Relaxed crystal structures

Rb2Sn2O3 (C2/m), relaxed in r2SCAN:
{"group": "I2/m", "cell": {"a": 8.69, "b": 8.68, "c": 8.646, "beta": 89.29}, "sites": [["Rb", "4i", -0.0058, 0, 0.2469], ["Rb", "4i", 0.4994, 0, 0.2502], ["Sn", "8j", 0.2354, 0.2356, -0.0133], ["O", "4g", 0, 0.2529, 0], ["O", "4i", 0.2522, 0, 0.0032], ["O", "4f", 0.25, 0.25, 0.75]]}

Rb2Sn2O3 (Cmcm), relaxed in r2SCAN:
{"group": "Cmcm", "cell": {"a": 8.682, "b": 12.309, "c": 6.096}, "sites": [["Rb", "4c", 0, 0.8795, 0.25], ["Rb", "4c", 0, 0.3744, 0.25], ["Sn", "8g", 0.2357, 0.1111, 0.25], ["O", "8e", 0.2553, 0, 0], ["O", "4c", 0, 0.1269, 0.25]]}

Rb2Sn2O3 (Pmma), relaxed in r2SCAN:
{"group": "Pmma", "cell": {"a": 6.106, "b": 8.689, "c": 6.178}, "sites": [["Rb", "2e", 0.25, 0, 0.7505], ["Rb", "2f", 0.25, 0.5, 0.7574], ["Sn", "4k", 0.25, 0.2349, 0.2205], ["O", "4g", 0, 0.2579, 0], ["O", "2e", 0.25, 0, 0.2462]]}

Rb2Sn2O3 (Imma), relaxed in r2SCAN:
{"group": "Imma", "cell": {"a": 17.272, "b": 6.114, "c": 6.188}, "sites": [["Rb", "4e", 0, 0.25, 0.7499], ["Rb", "4d", 0.25, 0.25, 0.75], ["Sn", "8i", 0.1181, 0.25, 0.2196], ["O", "8f", 0.1293, 0, 0], ["O", "4e", 0, 0.25, 0.2468]]}

Na2Sn2O3 (Pmc21), relaxed in r2SCAN:
{"group": "Pmc2_1", "cell": {"a": 8.018, "b": 5.346, "c": 5.801}, "sites": [["Na", "2a", 0, 0.8057, 0.3], ["Na", "2b", 0.5, 0.791, 0.2147], ["Sn", "4c", 0.255, 0.2631, 0.2348], ["O", "4c", 0.2856, 0.0406, 0.9486], ["O", "2a", 0, 0.2475, 0.2153]]}

Rb2Sn2O3 (C2/m), relaxed in r2SCAN:
{"group": "C2/m", "cell": {"a": 12.185, "b": 8.7, "c": 6.167, "beta": 90.35}, "sites": [["Rb", "4i", 0.1253, 0, 0.751], ["Rb", "4i", 0.3759, 0, 0.2404], ["Sn", "8j", 0.1256, 0.2346, 0.2219], ["O", "4g", 0, 0.2534, 0], ["O", "4e", 0.25, 0.25, 0], ["O", "4i", 0.127, 0, 0.254]]}
